Relaxed structures from a DFT study of the reaction SiH4(g) → SiH3* + H* (dissociative adsorption; SiH3 goes to the As atom and H to the Ga atom) at two top atoms that surface each other across a trough (bare Ga and bare As) on clean GaAs(110)

They can include metastable forms and reference structures, such as a clean host or a free molecule. Learned potentials proposed many of the starting structures, and made any amorphous part.

A slab (As30Ga30H16Si), relaxed in r2SCAN+rVV10 with the first 24 atoms held:
77
Lattice="11.9806 0 0 0 11.2954 0 0 0 25" pbc="T T F"
H 0 0.529 6.033
H 3.994 0.529 6.033
H 7.987 0.529 6.033
H 1.997 3.73 6
H 5.99 3.73 6
H 9.984 3.73 6
H 0 6.176 6.033
H 3.994 6.176 6.033
H 7.987 6.176 6.033
H 1.997 9.378 6
H 5.99 9.378 6
H 9.984 9.378 6
As 0 1.412 7.282
As 3.994 1.412 7.282
As 7.987 1.412 7.282
Ga 1.997 2.824 7.282
Ga 5.99 2.824 7.282
Ga 9.984 2.824 7.282
As 0 7.06 7.282
As 3.994 7.06 7.282
As 7.987 7.06 7.282
Ga 1.997 8.472 7.282
Ga 5.99 8.472 7.282
Ga 9.984 8.472 7.282
Ga -0.001 5.572 9.243
Ga 3.995 5.573 9.242
Ga 7.986 5.573 9.242
Ga 0.001 11.222 9.243
Ga 3.992 11.222 9.243
Ga 7.988 11.222 9.243
As 1.996 4.161 9.293
As 5.991 4.16 9.288
As 9.984 4.161 9.294
As 1.995 9.809 9.291
As 5.992 9.81 9.291
As 9.984 9.808 9.292
Ga 5.99 2.733 11.249
As -0.001 1.315 11.269
As 3.993 1.314 11.269
As 7.988 1.315 11.269
Ga 1.997 2.737 11.261
Ga 9.984 2.739 11.261
As 3.994 6.969 11.264
As 7.986 6.965 11.268
As 11.978 6.962 11.268
Ga 1.994 8.386 11.258
Ga 5.992 8.39 11.259
Ga 9.983 8.387 11.261
As 5.99 4.167 13.228
As 1.999 4.17 13.258
As 9.982 4.172 13.259
Ga 0.001 5.589 13.331
Ga 4.001 5.59 13.321
Ga 7.981 5.59 13.329
As 1.999 9.819 13.253
As 5.994 9.828 13.253
As 9.979 9.822 13.256
Ga 0 11.236 13.333
Ga 3.994 11.244 13.338
Ga 7.988 11.256 13.345
Ga 1.993 2.337 14.825
Ga 9.978 2.342 14.829
Ga 1.994 7.988 14.818
Ga 5.997 7.997 14.816
Ga 9.988 7.988 14.819
Ga 5.979 2.413 14.892
As 3.988 1.148 15.486
As 11.975 1.149 15.487
As 7.978 1.165 15.495
As 0.002 6.796 15.489
As 4.001 6.806 15.476
As 7.988 6.8 15.486
H 5.937 3.882 16.354
H 3.912 3.932 17.672
Si 5.386 3.971 17.756
H 5.879 5.242 18.33
H 5.904 2.8 18.499

A slab (As30Ga30H16Si), relaxed in r2SCAN+rVV10 with the first 24 atoms held:
77
Lattice="11.9806 0 0 0 11.2954 0 0 0 25" pbc="T T F"
H 0 0.529 6.033
H 3.994 0.529 6.033
H 7.987 0.529 6.033
H 1.997 3.73 6
H 5.99 3.73 6
H 9.984 3.73 6
H 0 6.176 6.033
H 3.994 6.176 6.033
H 7.987 6.176 6.033
H 1.997 9.378 6
H 5.99 9.378 6
H 9.984 9.378 6
As 0 1.412 7.282
As 3.994 1.412 7.282
As 7.987 1.412 7.282
Ga 1.997 2.824 7.282
Ga 5.99 2.824 7.282
Ga 9.984 2.824 7.282
As 0 7.06 7.282
As 3.994 7.06 7.282
As 7.987 7.06 7.282
Ga 1.997 8.472 7.282
Ga 5.99 8.472 7.282
Ga 9.984 8.472 7.282
Ga -0.001 5.572 9.241
Ga 3.994 5.573 9.242
Ga 7.988 5.572 9.241
Ga -0.001 11.223 9.245
Ga 3.993 11.221 9.239
Ga 7.988 11.223 9.245
As 1.996 4.161 9.293
As 5.991 4.161 9.293
As 9.984 4.161 9.291
As 1.995 9.809 9.29
As 5.991 9.809 9.29
As 9.984 9.808 9.295
As -0.001 1.321 11.269
As 3.993 1.319 11.256
As 7.988 1.321 11.269
Ga 1.997 2.742 11.265
Ga 5.99 2.742 11.265
Ga 9.984 2.743 11.261
As 3.993 6.963 11.266
As 7.989 6.956 11.27
As 11.977 6.956 11.27
Ga 1.99 8.379 11.251
Ga 5.996 8.379 11.251
Ga 9.983 8.385 11.265
As 1.987 9.824 13.233
As 6 9.825 13.233
As 2.004 4.166 13.268
As 5.983 4.166 13.267
As 9.983 4.172 13.262
Ga 0.005 5.587 13.339
Ga 3.994 5.598 13.333
Ga 7.982 5.587 13.34
As 9.983 9.826 13.259
Ga 3.993 11.223 13.298
Ga 7.989 11.253 13.337
Ga 11.978 11.251 13.336
Ga 2.011 2.337 14.847
Ga 9.982 2.343 14.835
Ga 1.985 8.007 14.808
Ga 6.003 8.009 14.808
Ga 9.984 7.99 14.822
Ga 5.972 2.342 14.853
As 3.992 1.088 15.453
As 0 1.153 15.499
As 7.984 1.154 15.501
As 0.003 6.805 15.49
As 3.995 6.845 15.467
As 7.984 6.805 15.491
H 2.833 4.008 16.821
H 5.258 3.999 16.781
Si 4.059 4 17.668
H 4.072 2.76 18.481
H 4.082 5.192 18.544
